Relaxed structures: P42/mbc PdSe(001) on I4/mmm Rb2HgO2(001)

1 cell of PdSe(001) on 8 of Rb2HgO2(001), with [010] along [1-10]; the film is strained by −0.8% and −0.8% in the plane and +1.1% along its normal. The learned potential PET-MAD placed the film on the substrate, for up to three pairs of terminations. DFT then relaxed up to 6 Å on each side of the interface, with the rest of the substrate held and the rest of the film rigid, and the same atoms of each slab alone.

The interface (24 Hg, 48 O, 84 Pd, 48 Rb and 84 Se atoms), relaxed in r2SCAN+rVV10:
288
Lattice="8.1744 8.1744 0 -8.1744 8.1744 0 0 0 60.48" pbc="T T F"
Rb -2.037 2.052 7.767
Rb 2.05 2.052 7.767
Rb -6.124 6.139 7.767
Rb -2.037 6.139 7.767
Rb 2.05 6.139 7.767
Rb 6.137 6.139 7.767
Rb -2.037 10.226 7.767
Rb 2.05 10.226 7.767
O 0.009 0.011 8.268
O -4.079 4.098 8.268
O 0.009 4.098 8.268
O 4.096 4.098 8.268
O -4.079 8.185 8.268
O 0.009 8.185 8.268
O 4.096 8.185 8.268
O 0.009 12.273 8.268
Hg 0.004 0.006 10.237
Hg -4.083 4.093 10.237
Hg 0.004 4.093 10.237
Hg 4.091 4.093 10.237
Hg -4.083 8.18 10.237
Hg 0.004 8.18 10.237
Hg 4.091 8.18 10.237
Hg 0.004 12.268 10.237
O 0 0 12.206
O -4.087 4.087 12.206
O 0 4.087 12.206
O 4.087 4.087 12.206
O -4.087 8.174 12.206
O 0 8.174 12.206
O 4.087 8.174 12.206
O 0 12.261 12.206
Rb -2.044 2.044 12.608
Rb 2.044 2.044 12.608
Rb -6.131 6.131 12.608
Rb -2.044 6.131 12.608
Rb 2.044 6.131 12.608
Rb 6.131 6.131 12.608
Rb -2.044 10.218 12.608
Rb 2.044 10.218 12.608
Rb 0 0 14.967
Rb -4.087 4.087 14.967
Rb 0 4.087 14.967
Rb 4.087 4.087 14.967
Rb -4.087 8.174 14.967
Rb 0 8.174 14.967
Rb 4.087 8.174 14.967
Rb 0 12.261 14.967
O -2.044 2.044 15.369
O 2.044 2.044 15.369
O -6.131 6.131 15.369
O -2.044 6.131 15.369
O 2.044 6.131 15.369
O 6.131 6.131 15.369
O -2.044 10.218 15.369
O 2.044 10.218 15.369
Hg -2.044 2.044 17.353
Hg 2.044 2.044 17.353
Hg -6.131 6.131 17.353
Hg -2.044 6.131 17.353
Hg 2.044 6.131 17.353
Hg 6.131 6.131 17.353
Hg -2.044 10.218 17.353
Hg 2.044 10.218 17.353
O -2.044 2.044 19.337
O 2.044 2.044 19.337
O -6.131 6.131 19.337
O -2.044 6.131 19.337
O 2.044 6.131 19.337
O 6.131 6.131 19.337
O -2.044 10.218 19.337
O 2.044 10.218 19.337
Rb 0 0 19.74
Rb -4.087 4.087 19.74
Rb 0 4.087 19.74
Rb 4.087 4.087 19.74
Rb -4.087 8.174 19.74
Rb 0 8.174 19.74
Rb 4.087 8.174 19.74
Rb 0 12.261 19.74
Rb -2.044 2.044 22.098
Rb 2.044 2.044 22.098
Rb -6.131 6.131 22.098
Rb -2.044 6.131 22.098
Rb 2.044 6.131 22.098
Rb 6.131 6.131 22.098
Rb -2.044 10.218 22.098
Rb 2.044 10.218 22.098
O 0.001 4.079 22.41
O -8.155 8.182 22.377
O -0.026 8.17 22.395
O 4.086 8.169 22.412
O -0.008 12.248 22.4
O 4.075 12.251 22.646
O -4.064 12.25 22.737
O -4.117 8.137 22.827
Hg 0.038 0.087 24.337
Hg 0.034 4.108 24.38
Hg -0.037 8.173 24.36
Hg 4.097 8.23 24.38
Hg -0.073 12.237 24.367
Hg -4.092 4.155 24.6
Hg -4.035 12.276 24.696
Hg -4.146 8.15 24.783
O 0.064 0.147 26.285
O 0.067 4.147 26.328
O -0.048 8.177 26.309
O 4.11 8.297 26.329
O -0.13 12.246 26.315
O -4.047 4.348 26.582
O -4.068 12.278 26.693
O -4.069 8.246 26.782
Rb 1.635 14.277 26.839
Rb 6.252 6.491 26.926
Rb 1.892 10.071 26.925
Rb -1.901 2.042 27.027
Rb -1.774 6.094 27.024
Rb 2.024 6.304 26.976
Rb 1.895 2.151 27.099
Rb -1.887 10.191 27.088
Pd 3.619 12.182 28.548
Pd -4.326 7.531 28.695
Pd -3.538 12.704 28.677
Se 0.115 5.994 29.871
Se -6.391 7.981 29.892
Se -1.431 12.432 30.007
Se 0.11 2.894 30.111
Se 3.702 6.182 30.147
Se -1.169 8.648 30.057
Se 4.816 10.766 30.055
Se -4.736 10.911 30.124
Se 1.803 12.462 30.118
Pd -1.756 4.422 30.245
Pd 0.191 14.345 30.196
Se 6.62 7.902 30.271
Se 2.085 8.897 30.295
Pd 0.275 10.534 30.297
Se -3.491 6.165 30.436
Pd 1.92 4.556 30.593
Pd -3.323 9.191 30.777
Pd 1.001 7.265 31.817
Pd -2.908 11.711 31.839
Pd -0.495 1.299 31.864
Pd -5.668 9.202 31.913
Pd -5.009 5.041 31.972
Pd 5.08 6.966 31.965
Pd -2.04 7.342 32.038
Pd 3.616 9.82 31.963
Se 6.745 7.849 33.503
Se 1.977 8.819 33.495
Se -4.42 10.678 33.485
Pd 2.111 4.287 33.639
Se -3.333 5.903 33.565
Se -1.383 12.379 33.636
Se 0.281 2.667 33.697
Pd -1.603 4.208 33.695
Se 0.229 5.847 33.657
Pd 0.228 10.53 33.668
Se 1.783 12.382 33.725
Pd 0.224 14.245 33.687
Se 3.834 6.009 33.883
Se -6.2 7.755 33.887
Se -1.482 8.854 33.911
Se 4.869 10.66 33.895
Pd 0.986 1.167 35.469
Pd -4.516 6.889 35.469
Pd -0.494 7.294 35.469
Pd 2.918 7.625 35.47
Pd 5.753 9.014 35.47
Pd -3.161 9.754 35.469
Pd 3.293 11.684 35.467
Pd -2.791 13.137 35.469
Se 3.805 5.973 37.065
Se -6.167 7.77 37.062
Se -1.513 8.869 37.061
Se 4.864 10.668 37.063
Se 0.242 2.645 37.235
Pd -1.602 4.24 37.237
Pd 2.101 4.225 37.239
Se 0.255 5.821 37.233
Pd 0.239 10.554 37.25
Se -1.34 12.415 37.255
Se 1.834 12.398 37.252
Pd 0.258 14.257 37.255
Se -3.291 5.991 37.428
Se 6.681 7.791 37.424
Se 1.988 8.85 37.425
Se -4.389 10.649 37.43
Pd -0.479 1.19 39.02
Pd -4.867 4.974 39.018
Pd 5.028 6.905 39.02
Pd 0.974 7.274 39.021
Pd -2.41 7.641 39.021
Pd -5.266 8.996 39.022
Pd 3.639 9.739 39.018
Pd -2.818 11.674 39.02
Se -3.294 5.991 40.613
Se 6.681 7.79 40.614
Se 1.989 8.851 40.617
Se -4.389 10.651 40.613
Se 0.24 2.645 40.806
Pd -1.604 4.242 40.804
Pd 2.097 4.226 40.801
Se 0.253 5.821 40.805
Pd 0.239 10.555 40.791
Se -1.341 12.414 40.787
Se 1.833 12.4 40.788
Pd 0.255 14.258 40.787
Se 3.804 5.973 40.976
Se -6.168 7.768 40.98
Se -1.512 8.87 40.98
Se 4.865 10.665 40.976
Pd 0.986 1.167 42.572
Pd -4.516 6.889 42.573
Pd -0.494 7.294 42.573
Pd 2.918 7.625 42.574
Pd 5.753 9.014 42.573
Pd -3.161 9.754 42.572
Pd 3.293 11.684 42.57
Pd -2.791 13.137 42.573
Se 3.805 5.973 44.169
Se -6.167 7.77 44.165
Se -1.513 8.869 44.164
Se 4.864 10.668 44.166
Se 0.242 2.645 44.338
Pd -1.602 4.24 44.341
Pd 2.101 4.225 44.342
Se 0.255 5.821 44.337
Pd 0.239 10.554 44.353
Se -1.34 12.415 44.358
Se 1.834 12.398 44.355
Pd 0.258 14.257 44.358
Se -3.291 5.991 44.531
Se 6.681 7.791 44.527
Se 1.988 8.85 44.528
Se -4.389 10.649 44.533
Pd -0.479 1.19 46.123
Pd -4.867 4.974 46.122
Pd 5.028 6.905 46.123
Pd 0.974 7.274 46.124
Pd -2.41 7.641 46.125
Pd -5.266 8.996 46.125
Pd 3.639 9.739 46.121
Pd -2.818 11.674 46.123
Se -3.3 5.994 47.709
Se 6.705 7.76 47.668
Se 1.96 8.886 47.668
Se -4.386 10.649 47.706
Se 0.237 2.649 47.923
Pd -1.61 4.242 47.881
Pd 2.097 4.224 47.88
Se 0.253 5.817 47.92
Pd 0.229 10.559 47.91
Se -1.354 12.416 47.893
Se 1.839 12.402 47.881
Pd 0.258 14.258 47.91
Se 3.778 6 48.023
Se 4.884 10.643 48.026
Se -6.188 7.807 48.106
Se -1.493 8.831 48.107
Pd 2.812 7.675 49.577
Pd 5.836 8.955 49.576
Pd 3.305 11.658 49.631
Pd -2.834 13.154 49.638
Pd 0.971 1.218 49.735
Pd -4.515 6.904 49.662
Pd -0.488 7.238 49.736
Pd -3.181 9.718 49.654
Se 3.638 5.992 51.143
Se 4.971 10.609 51.148
Se -6.106 7.817 51.301
Se -1.607 8.794 51.305
Pd 0.175 10.455 51.292
Pd 0.278 14.345 51.285
Pd 2.053 4.131 51.357
Pd -1.613 4.286 51.383
Se -1.282 12.421 51.427
Se 1.733 12.376 51.403
Se 0.189 2.597 51.627
Se 0.253 5.822 51.614
Se -3.189 6.193 51.613
Se 6.855 7.944 51.58
Se 1.773 8.68 51.573
Se -4.539 10.404 51.588
Pd -3.473 12.383 52.374
Pd 3.906 12.391 52.387
Pd 4.955 7.105 52.74
Pd 3.682 9.479 52.751

The strained slab of P42/mbc PdSe(001) alone (84 Pd and 84 Se atoms), relaxed in r2SCAN+rVV10:
168
Lattice="8.1744 8.1744 0 -8.1744 8.1744 0 0 0 38.4" pbc="T T F"
Pd 4.097 12.013 7.297
Pd -3.417 12.414 7.564
Pd -3.766 7.936 7.943
Se -6.209 7.785 8.076
Se -4.438 10.297 8.101
Se 0.447 2.517 8.216
Se 0.271 5.631 8.285
Se -1.369 8.618 8.319
Se 5.119 10.146 8.339
Se 1.894 12.248 8.321
Se 3.703 6.219 8.367
Se -1.139 12.416 8.384
Pd -1.496 3.9 8.539
Pd 2.204 4.236 8.61
Se -3.218 5.688 8.629
Se 6.759 7.767 8.559
Se 2.037 8.716 8.556
Pd 0.418 14.248 8.722
Pd 0.286 10.423 8.776
Pd -2.751 9.918 9.921
Pd -0.37 1.212 10.114
Pd 0.957 7.122 10.132
Pd -5.53 9.056 10.071
Pd 5.078 7.03 10.228
Pd 3.638 9.607 10.212
Pd -2.775 12.521 10.164
Pd 3.261 13.058 10.196
Pd -2.096 7.279 10.263
Se 1.907 8.783 11.736
Se -4.398 10.621 11.674
Pd 2.145 4.288 11.786
Se -3.338 5.853 11.833
Se 6.762 7.871 11.785
Pd 0.214 10.531 11.845
Se 0.312 2.657 11.916
Se 1.798 12.379 11.946
Pd 0.27 14.278 11.94
Pd -1.616 4.142 11.966
Se 0.207 5.766 11.979
Se -1.291 12.442 12.014
Se 3.818 6.041 12.119
Se -6.173 7.796 12.124
Se -1.545 8.89 12.114
Se 4.826 10.615 12.135
Pd 0.96 1.171 13.724
Pd -4.542 6.893 13.724
Pd -0.521 7.298 13.724
Pd 2.892 7.628 13.725
Pd 5.727 9.018 13.724
Pd -3.188 9.758 13.724
Pd 3.267 11.688 13.722
Pd -2.817 13.141 13.724
Se 3.779 5.976 15.32
Se -6.193 7.774 15.317
Se -1.539 8.873 15.316
Se 4.838 10.672 15.317
Se 0.216 2.649 15.49
Pd -1.628 4.244 15.492
Pd 2.075 4.229 15.494
Se 0.229 5.825 15.488
Pd 0.213 10.558 15.505
Se -1.366 12.419 15.509
Se 1.808 12.401 15.506
Pd 0.232 14.261 15.51
Se -3.317 5.994 15.682
Se 6.655 7.795 15.679
Se 1.962 8.853 15.68
Se -4.415 10.653 15.684
Pd -0.505 1.194 17.274
Pd -4.893 4.977 17.273
Pd 5.002 6.909 17.275
Pd 0.947 7.277 17.275
Pd -2.437 7.645 17.276
Pd -5.292 9 17.276
Pd 3.613 9.742 17.273
Pd -2.844 11.677 17.275
Se -3.32 5.995 18.867
Se 6.655 7.794 18.869
Se 1.963 8.854 18.872
Se -4.415 10.655 18.868
Pd 0.213 10.559 19.046
Se -1.367 12.417 19.042
Se 1.807 12.404 19.042
Pd 0.229 14.262 19.042
Se 0.214 2.648 19.06
Pd -1.63 4.245 19.059
Pd 2.071 4.23 19.056
Se 0.227 5.824 19.06
Se 3.778 5.977 19.231
Se -6.194 7.772 19.234
Se -1.539 8.874 19.235
Se 4.839 10.669 19.231
Pd 0.96 1.171 20.827
Pd -4.542 6.893 20.828
Pd -0.521 7.298 20.827
Pd 2.892 7.628 20.828
Pd 5.727 9.018 20.828
Pd -3.188 9.758 20.827
Pd 3.267 11.688 20.825
Pd -2.817 13.141 20.828
Se 3.779 5.976 22.423
Se -6.193 7.774 22.42
Se -1.539 8.873 22.419
Se 4.838 10.672 22.421
Se 0.216 2.649 22.593
Pd -1.628 4.244 22.596
Pd 2.075 4.229 22.597
Se 0.229 5.825 22.591
Pd 0.213 10.558 22.608
Se -1.366 12.419 22.613
Se 1.808 12.401 22.61
Pd 0.232 14.261 22.613
Se -3.317 5.994 22.786
Se 6.655 7.795 22.782
Se 1.962 8.853 22.783
Se -4.415 10.653 22.788
Pd -0.505 1.194 24.378
Pd -4.893 4.977 24.377
Pd 5.002 6.909 24.378
Pd 0.947 7.277 24.379
Pd -2.437 7.645 24.38
Pd -5.292 9 24.38
Pd 3.613 9.742 24.376
Pd -2.844 11.677 24.378
Se 6.679 7.763 25.923
Se 1.934 8.889 25.923
Se -3.326 5.997 25.964
Se -4.412 10.652 25.961
Pd -1.636 4.246 26.136
Pd 2.071 4.228 26.135
Se -1.38 12.419 26.148
Se 1.813 12.406 26.136
Se 0.211 2.653 26.178
Se 0.227 5.821 26.175
Pd 0.203 10.562 26.165
Pd 0.232 14.261 26.165
Se 3.752 6.003 26.278
Se 4.858 10.646 26.28
Se -6.214 7.811 26.361
Se -1.519 8.834 26.362
Pd 2.786 7.679 27.832
Pd 5.81 8.959 27.831
Pd -4.541 6.907 27.917
Pd -3.207 9.721 27.909
Pd 3.279 11.661 27.886
Pd -2.86 13.157 27.893
Pd 0.944 1.222 27.99
Pd -0.514 7.241 27.991
Se 3.612 5.996 29.398
Se 4.945 10.613 29.403
Pd 0.149 10.459 29.547
Pd 0.252 14.348 29.539
Pd 2.027 4.134 29.612
Pd -1.639 4.29 29.638
Se -6.132 7.82 29.555
Se -1.633 8.798 29.56
Se -1.308 12.425 29.682
Se 1.706 12.38 29.658
Se 6.829 7.948 29.835
Se 1.747 8.683 29.828
Se -4.565 10.407 29.842
Se 0.163 2.601 29.881
Se 0.227 5.825 29.868
Se -3.215 6.196 29.868
Pd -3.499 12.386 30.629
Pd 3.88 12.395 30.642
Pd 4.928 7.109 30.995
Pd 3.655 9.482 31.006
